Relaxed point defects in RaZrO3 (Pm-3m)

Each is one defect in a periodic cell, named by the atoms that it adds and removes. Nearby atoms may have rearranged, and its site needn't be the most stable one. Unless it was free, the lattice is the bulk crystal's, which may come from another functional.

Zr in place of one Ra atom (O30Ra9Zr11, charge +2), loosely relaxed in r2SCAN:
50
Lattice="-8.4902 0 -4.2451 0 -8.4902 -4.2451 -4.2451 0 8.4902" pbc="T T T"
O -8.536 -6.503 -6.613
Zr -6.377 -6.4 -6.36
O -6.473 -6.368 -4.281
Ra -8.453 -4.195 -4.242
O -1.779 -8.465 -2.619
O -6.408 -8.483 -2.159
O -4.226 -6.457 -2.192
Zr -6.376 -2.096 -2.163
Zr -10.608 -6.405 -2.106
Zr -6.395 -6.367 -2.145
O -10.651 -4.313 -2.065
O -6.305 -4.295 -2.112
O -2.114 -4.282 -2.132
O -8.456 -2.251 -2.119
O -4.195 -2.082 -2.122
O -6.354 -0.036 -2.069
O -8.528 -6.368 -2.001
Zr -2.2 -6.294 -2.047
Zr -2.074 -2.07 -2.044
O -10.588 -2.042 -0.068
O -11.013 -6.732 -0.001
O -6.297 -6.454 0.019
O -2.155 -6.443 0
Ra -8.492 -4.154 -0.027
Ra -4.275 -4.172 0.003
O -2.15 -2.358 -0.004
O -6.351 -2.154 0.001
Ra -8.482 -0.056 -0.03
Ra -4.258 -0.034 -0.002
Zr -6.431 -6.313 2.03
O -10.613 -4.32 2.001
Zr -2.05 -2.096 2.043
O -8.498 -6.434 2.073
O -6.325 -4.273 2.126
O -8.469 -2.165 2.114
Zr -10.626 -2.093 2.128
Zr -6.367 -2.073 2.114
O -4.204 -2.024 2.114
O -10.553 -0.035 2.057
O -4.29 -6.552 2.363
O -6.115 -8.461 2.554
O -6.164 -6.304 4.238
Ra -4.222 -4.06 4.215
O -10.544 -2.208 4.222
Ra -8.555 -0.07 4.208
Zr -4.591 -7.568 4.271
Ra -8.484 -4.18 4.251
O -6.351 -2.034 4.275
Ra -4.256 -0.041 4.296
O -4.217 -2.194 6.333

Zr in place of one Ra atom (O30Ra9Zr11, charge +1, atomic moments summing to 0.7 μB), relaxed in r2SCAN:
50
Lattice="-8.4902 0 -4.2451 0 -8.4902 -4.2451 -4.2451 0 8.4902" pbc="T T T"
O -8.488 -6.555 -6.563
Zr -6.323 -6.357 -6.301
O -6.445 -6.374 -4.258
Ra -8.476 -4.154 -4.256
Zr -10.546 -6.361 -2.171
O -4.233 -6.385 -2.208
O -2.092 -4.298 -2.164
Zr -6.391 -2.087 -2.17
O -6.376 -8.487 -2.135
Zr -6.373 -6.356 -2.128
Zr -2.186 -6.358 -2.087
O -6.356 -4.277 -2.125
O -8.485 -2.222 -2.081
O -4.239 -2.154 -2.121
O -6.343 -0.009 -2.118
O -8.499 -6.369 -2.048
O -10.801 -6.561 -0.002
O -6.289 -6.385 0.005
O -2.122 -6.376 -0.009
Ra -8.502 -4.175 -0.008
Ra -4.269 -4.174 -0.015
O -2.178 -2.224 -0.008
O -10.604 -2.129 -0.013
O -6.365 -2.147 -0.007
Ra -8.478 -0.056 -0.031
Ra -4.232 -0.057 0
O -8.486 -6.373 2.123
Zr -6.408 -6.373 2.05
O -10.637 -4.298 2.081
O -6.333 -4.294 2.14
O -2.155 -4.301 2.14
O -8.486 -2.152 2.102
Zr -10.645 -2.073 2.141
Zr -6.373 -2.107 2.113
O -4.243 -2.113 2.116
Zr -2.079 -2.073 2.081
O -10.57 -0.01 2.082
O -2.118 -0.006 2.124
O -4.239 -6.58 2.314
O -6.171 -6.563 4.231
Ra -4.23 -4.095 4.22
O -10.537 -2.217 4.23
O -6.379 -2.126 4.235
Ra -8.508 -0.057 4.234
Zr -4.242 -7.467 4.252
Ra -8.475 -4.175 4.257
Ra -4.254 -0.048 4.256
O -4.243 -2.178 6.307
O -6.406 -0.008 6.339
Zr -6.341 -2.075 6.402
